Relaxed structures: P63mc MgTe(11-20) on I-4 Cu2ZnSnS4(001)

1 cell of MgTe(11-20) on 2 of Cu2ZnSnS4(001), with [1-100] along [110]; the film is strained by +2.6% and −3.3% in the plane and +0.6% along its normal. The learned potential PET-MAD placed the film on the substrate, for up to three pairs of terminations. DFT then relaxed up to 6 Å on each side of the interface, with the rest of the substrate held and the rest of the film rigid, and the same atoms of each slab alone.

The interface (20 Cu, 16 Mg, 40 S, 10 Sn, 16 Te and 10 Zn atoms), relaxed in r2SCAN+rVV10:
112
Lattice="5.3958 5.3958 0 -5.3958 5.3958 0 0 0 57.6" pbc="T T F"
Sn -2.011 4.812 6.637
Cu -0.123 2.827 7.556
S 1.45 4.235 7.755
S 3.944 6.588 7.756
S -1.204 6.821 7.838
S -4.053 4.078 7.857
Zn 2.673 2.724 8.927
Cu 0.039 0.102 9.028
Zn 2.616 7.963 9.012
Cu -0.026 5.345 9.089
S -1.45 4.073 10.443
S 4.023 4.155 10.373
S -3.949 6.685 10.427
S 1.371 6.588 10.462
Sn 0.007 2.693 11.769
Cu -2.689 5.389 11.811
Cu 2.738 5.356 11.805
Sn -0.009 8.102 11.753
S -3.968 4.091 13.203
S 1.427 4.091 13.203
S -1.427 6.701 13.203
S 3.968 6.701 13.203
Zn 0 0 14.503
Cu -2.698 2.698 14.503
Cu 2.698 2.698 14.503
Zn 0 5.396 14.503
S 1.305 1.427 15.803
S -1.305 3.968 15.803
S 1.305 6.823 15.803
S -1.305 9.364 15.803
Cu 0 2.698 17.195
Sn -2.698 5.396 17.195
Sn 2.698 5.396 17.195
Cu 0 8.094 17.195
S -1.27 1.393 18.588
S 1.27 4.003 18.588
S -1.27 6.789 18.588
S 1.27 9.399 18.588
Cu 0 0 19.887
Zn -2.698 2.698 19.887
Zn 2.698 2.698 19.887
Cu 0 5.396 19.887
S -1.393 4.125 21.187
S 4.003 4.125 21.187
S -4.003 6.666 21.187
S 1.393 6.666 21.187
Sn 0 2.698 22.58
Cu -2.698 5.396 22.58
Cu 2.698 5.396 22.58
Sn 0 8.094 22.58
S -3.968 4.091 23.972
S 1.427 4.091 23.972
S -1.427 6.701 23.972
S 3.968 6.701 23.972
Zn 0 0 25.272
Cu -2.698 2.698 25.272
Cu 2.698 2.698 25.272
Zn 0 5.396 25.272
S 1.305 1.427 26.572
S -1.305 3.968 26.572
S 1.305 6.823 26.572
S -1.305 9.364 26.572
Cu 0.013 2.709 27.949
Sn -2.681 5.423 27.972
Sn 2.703 5.395 27.992
Cu 0.037 8.132 27.987
S -1.209 1.385 29.336
S 1.226 4.029 29.349
S -1.238 6.796 29.354
S 1.28 9.463 29.385
Zn -2.603 2.721 30.618
Zn 2.676 2.683 30.629
Cu 0.014 5.441 30.784
Cu -0.017 10.769 30.825
S 1.22 7.097 31.867
S -1.167 3.925 31.989
S 3.741 4.184 31.954
S -3.88 6.581 32.024
Cu -2.124 5.673 32.959
Mg 2.191 5.55 33.396
Mg -0.087 8.502 33.439
Sn 0.292 2.633 33.746
Te -0.448 6.11 34.829
Te 4.46 5.788 34.976
Te 1.619 2.98 36.791
Te -3.23 3.605 36.773
Mg -2.124 6.099 37.084
Mg -1.012 2.031 37.268
Mg 1.673 4.511 39.213
Mg 0.813 8.932 39.174
Te 4.235 5.573 39.309
Te -0.394 6.409 39.255
Mg -1.063 1.797 41.537
Te 1.469 2.915 41.538
Te -3.076 3.765 41.538
Mg -1.957 6.301 41.538
Mg 1.635 4.495 43.827
Te 4.167 5.613 43.828
Te -0.379 6.463 43.828
Mg 0.741 8.999 43.828
Mg -1.063 1.797 46.118
Te 1.469 2.915 46.118
Te -3.076 3.765 46.118
Mg -1.957 6.301 46.119
Te 4.194 5.619 48.409
Te -0.382 6.438 48.405
Mg 1.657 4.451 48.479
Mg 0.785 8.977 48.48
Mg -1.008 2.371 50.158
Mg -2.525 6.249 50.16
Te 1.499 3.089 50.877
Te -3.242 3.738 50.87

The strained slab of P63mc MgTe(11-20) alone (16 Mg and 16 Te atoms), relaxed in r2SCAN+rVV10:
32
Lattice="5.3958 5.3958 0 -5.3958 5.3958 0 0 0 30.24" pbc="T T F"
Te 4.216 5.974 6.922
Te -0.528 6.626 6.928
Mg 1.706 5.264 7.662
Mg 0.186 9.136 7.655
Mg -1.018 1.963 9.308
Mg -1.912 6.464 9.309
Te 1.518 3.125 9.419
Te -3.075 3.928 9.421
Mg 1.669 4.69 11.727
Te 4.211 5.812 11.661
Te -0.368 6.629 11.666
Mg 0.753 9.171 11.724
Mg -1.02 1.961 13.979
Te 1.511 3.079 13.979
Te -3.034 3.929 13.979
Mg -1.914 6.464 13.98
Mg 1.678 4.659 16.269
Te 4.209 5.776 16.269
Te -0.336 6.627 16.27
Mg 0.784 9.162 16.27
Mg -1.02 1.961 18.559
Te 1.511 3.079 18.56
Te -3.034 3.929 18.56
Mg -1.914 6.464 18.56
Te -0.339 6.601 20.847
Mg 1.699 4.615 20.92
Te 4.237 5.783 20.851
Mg 0.827 9.14 20.921
Mg -0.966 2.534 22.6
Mg -2.483 6.412 22.601
Te 1.542 3.253 23.318
Te -3.2 3.902 23.312

The interface (20 Cu, 16 Mg, 40 S, 10 Sn, 16 Te and 10 Zn atoms), relaxed in r2SCAN+rVV10:
112
Lattice="5.3958 5.3958 0 -5.3958 5.3958 0 0 0 57.6" pbc="T T F"
Cu 2.668 2.717 6.923
Zn 0.033 10.752 7.095
S -1.291 3.991 7.483
S 1.276 6.786 7.478
S 1.306 1.464 7.878
S -1.312 9.31 7.874
Cu -0.228 2.874 9.096
Sn -2.445 5.202 9.07
Sn 2.458 5.595 9.061
Cu 0.237 7.917 9.092
S -1.304 1.371 10.467
S 1.247 4.002 10.464
S -1.238 6.794 10.47
S 1.303 9.428 10.463
Zn 2.698 2.699 11.744
Zn -2.701 2.701 11.773
Cu 0.001 5.392 11.787
Cu 5.391 5.397 11.756
S -1.393 4.125 13.063
S 4.003 4.125 13.063
S -4.003 6.666 13.063
S 1.393 6.666 13.063
Sn 0 2.698 14.456
Cu -2.698 5.396 14.456
Cu 2.698 5.396 14.456
Sn 0 8.094 14.456
S -3.968 4.091 15.848
S 1.427 4.091 15.848
S -1.427 6.701 15.848
S 3.968 6.701 15.848
Zn 0 0 17.148
Cu -2.698 2.698 17.148
Cu 2.698 2.698 17.148
Zn 0 5.396 17.148
S 1.305 1.427 18.448
S -1.305 3.968 18.448
S 1.305 6.823 18.448
S -1.305 9.364 18.448
Cu 0 2.698 19.84
Sn -2.698 5.396 19.84
Sn 2.698 5.396 19.84
Cu 0 8.094 19.84
S -1.27 1.393 21.232
S 1.27 4.003 21.232
S -1.27 6.789 21.232
S 1.27 9.399 21.232
Cu 0 0 22.532
Zn -2.698 2.698 22.532
Zn 2.698 2.698 22.532
Cu 0 5.396 22.532
S -1.393 4.125 23.832
S 4.003 4.125 23.832
S -4.003 6.666 23.832
S 1.393 6.666 23.832
Sn 0 2.698 25.225
Cu -2.698 5.396 25.225
Cu 2.698 5.396 25.225
Sn 0 8.094 25.225
S -3.968 4.091 26.617
S 1.427 4.091 26.617
S -1.427 6.701 26.617
S 3.968 6.701 26.617
Zn 0.003 0.01 27.912
Cu -2.674 2.718 27.912
Cu 2.702 2.705 27.916
Zn 0.001 5.392 27.932
S 1.213 1.53 29.21
S 1.36 6.807 29.189
S -1.235 9.31 29.188
S -1.306 3.955 29.269
Sn -2.764 5.469 30.515
Sn 2.671 5.25 30.59
Cu 0.073 8.04 30.628
Cu -0.017 2.786 30.804
S 1.162 9.587 31.929
S -1.329 6.775 31.988
S 3.98 6.727 32.131
S 1.603 3.727 32.177
Cu 0.105 5.218 32.16
Zn 2.114 7.741 32.93
Mg 5.025 5.195 34.111
Mg -1.597 6.237 34.551
Te 1.311 1.818 34.701
Te 0.537 7.98 34.914
Te 3.404 5.272 36.589
Te -1.242 4.5 36.725
Mg 1.315 3.427 36.888
Mg 2.357 7.788 37.014
Mg 4.88 5.158 38.994
Te 1.455 1.777 39.115
Mg -1.407 6.044 39.063
Te 0.614 8.007 39.138
Mg 1.344 3.37 41.373
Te -1.187 4.487 41.373
Te 3.358 5.337 41.373
Mg 2.238 7.873 41.374
Te 1.511 1.789 43.663
Mg 4.936 5.175 43.664
Mg -1.354 6.067 43.663
Te 0.66 8.035 43.663
Mg 1.344 3.37 45.953
Te -1.187 4.487 45.953
Te 3.358 5.337 45.954
Mg 2.238 7.873 45.954
Te 1.483 1.796 48.245
Te 0.663 8.01 48.241
Mg 4.892 5.153 48.315
Mg -1.375 6.024 48.314
Mg 1.29 3.943 49.994
Mg 2.807 7.821 49.995
Te -1.218 4.661 50.712
Te 3.524 5.31 50.706
